Relaxed structures: Ag(001) on HfGeO4(001) (scheelite structure)

The metal film is strained to fit the substrate, and the learned potential PET-MAD placed it. DFT then relaxed the substrate's upper half and the film's two nearest planes, with the rest of the film rigid.

The substrate's slab alone (20 Ge, 20 Hf and 80 O atoms), relaxed in r2SCAN+rVV10:
120
Lattice="4.8457 9.6913 0 -9.6913 4.8457 0 0 0 28.958" pbc="T T F"
O -5.892 3.662 5.5
O -1.046 3.662 5.5
O -8.645 6.029 5.5
O -3.8 6.029 5.5
O 1.046 6.029 5.5
O -5.892 8.507 5.5
O -1.046 8.507 5.5
O 3.799 8.507 5.5
O -3.8 10.874 5.5
O 1.046 10.874 5.5
Ge -4.846 2.422 6.219
Ge 0 2.422 6.219
Ge -4.846 7.268 6.219
Ge 0 7.268 6.219
Ge -4.846 12.114 6.219
Hf -7.269 4.845 6.467
Hf -2.423 4.845 6.467
Hf 2.423 4.845 6.467
Hf -2.423 9.691 6.467
Hf 2.423 9.691 6.467
O -1.24 1.541 7.173
O -3.606 3.304 7.172
O 1.24 3.304 7.172
O -6.086 6.387 7.173
O -1.24 6.387 7.173
O -3.606 8.149 7.172
O 1.24 8.149 7.172
O -6.086 11.232 7.173
O -1.24 11.232 7.173
O -3.606 12.995 7.172
O -6.171 4.006 8.188
O -1.326 4.006 8.188
O -8.366 5.685 8.188
O -3.52 5.685 8.188
O 1.326 5.685 8.188
O -6.171 8.852 8.188
O -1.326 8.852 8.188
O 3.52 8.852 8.188
O -3.52 10.53 8.188
O 1.325 10.53 8.188
Ge 0 0 9.004
Hf -2.423 2.423 9.004
Ge -4.846 4.846 9.004
Ge 0 4.846 9.004
Hf -7.269 7.268 9.004
Hf -2.423 7.268 9.004
Hf 2.423 7.268 9.004
Ge -4.846 9.691 9.004
Ge 0 9.691 9.004
Hf -2.423 12.114 9.004
O -0.836 1.3 9.866
O -4.01 3.546 9.866
O 0.836 3.546 9.866
O -5.682 6.145 9.866
O -0.836 6.145 9.866
O -4.01 8.392 9.866
O 0.836 8.392 9.866
O -5.682 10.991 9.866
O -0.836 10.991 9.866
O -4.01 13.237 9.866
O -6.433 3.531 10.798
O -1.587 3.531 10.798
O -8.105 6.16 10.798
O -3.259 6.16 10.798
O 1.587 6.16 10.798
O -6.433 8.377 10.798
O -1.587 8.377 10.798
O 3.259 8.377 10.798
O -3.259 11.005 10.798
O 1.586 11.005 10.798
Hf -4.846 2.422 11.646
Hf 0 2.422 11.646
Ge -7.269 4.845 11.643
Ge -2.423 4.845 11.643
Ge 2.422 4.845 11.643
Hf -4.846 7.268 11.646
Hf 0 7.268 11.646
Ge -2.423 9.691 11.643
Ge 2.422 9.691 11.643
Hf -4.846 12.114 11.646
O -1.096 0.838 12.457
O -3.751 4.007 12.457
O 1.095 4.007 12.457
O -5.941 5.684 12.457
O -1.096 5.684 12.457
O -3.751 8.853 12.457
O 1.095 8.853 12.457
O -5.941 10.529 12.457
O -1.096 10.529 12.457
O -3.751 13.698 12.457
O -6.029 3.304 13.481
O -1.183 3.304 13.481
O -8.51 6.387 13.481
O -3.664 6.387 13.481
O 1.182 6.387 13.481
O -6.029 8.149 13.481
O -1.183 8.149 13.481
O 3.663 8.149 13.481
O -3.664 11.232 13.481
O 1.182 11.232 13.481
Hf -0.001 0 14.184
Hf -4.846 4.845 14.184
Hf -0.001 4.845 14.184
Hf -4.846 9.691 14.184
Hf -0.001 9.691 14.184
Ge -2.424 2.422 14.433
Ge -7.269 7.268 14.433
Ge -2.423 7.268 14.433
Ge 2.422 7.268 14.433
Ge -2.424 12.114 14.433
O -1.377 1.182 15.15
O -3.47 3.663 15.15
O 1.376 3.663 15.15
O -6.223 6.028 15.15
O -1.377 6.028 15.15
O -3.47 8.508 15.15
O 1.376 8.508 15.15
O -6.223 10.873 15.15
O -1.377 10.873 15.15
O -3.47 13.354 15.15

The strained film alone (52 Ag atoms), relaxed in r2SCAN+rVV10:
52
Lattice="4.8457 9.6913 0 -9.6913 4.8457 0 0 0 28.958" pbc="T T F"
Ag -1.71 2.143 17.659
Ag -5.81 3.261 17.659
Ag 0.899 3.634 17.659
Ag -3.201 4.752 17.659
Ag -7.301 5.87 17.659
Ag -0.592 6.243 17.659
Ag -4.692 7.362 17.659
Ag 2.017 7.734 17.659
Ag -2.083 8.852 17.659
Ag -6.183 9.971 17.659
Ag 0.526 10.343 17.659
Ag -3.574 11.462 17.659
Ag -5.065 14.071 17.659
Ag 0.34 1.584 19.533
Ag -3.76 2.703 19.533
Ag -1.151 4.194 19.533
Ag -5.251 5.312 19.533
Ag 1.459 5.685 19.533
Ag -2.642 6.803 19.533
Ag -6.742 7.921 19.533
Ag -0.032 8.294 19.533
Ag -4.133 9.412 19.533
Ag 2.577 9.785 19.533
Ag -1.523 10.903 19.533
Ag -5.624 12.021 19.533
Ag -3.014 13.512 19.533
Ag -1.707 2.146 21.455
Ag -5.808 3.264 21.455
Ag 0.902 3.637 21.455
Ag -3.198 4.755 21.455
Ag -7.299 5.873 21.455
Ag -0.589 6.246 21.455
Ag -4.689 7.364 21.455
Ag 2.02 7.737 21.455
Ag -2.08 8.855 21.455
Ag -6.18 9.973 21.455
Ag 0.529 10.346 21.455
Ag -3.571 11.464 21.455
Ag -5.062 14.073 21.455
Ag 0.343 1.586 23.493
Ag -3.758 2.705 23.493
Ag -1.148 4.196 23.493
Ag -5.248 5.314 23.493
Ag 1.461 5.687 23.493
Ag -2.639 6.805 23.493
Ag -6.739 7.923 23.493
Ag -0.03 8.296 23.493
Ag -4.13 9.414 23.493
Ag 2.579 9.787 23.493
Ag -1.521 10.905 23.493
Ag -5.621 12.023 23.493
Ag -3.012 13.514 23.493
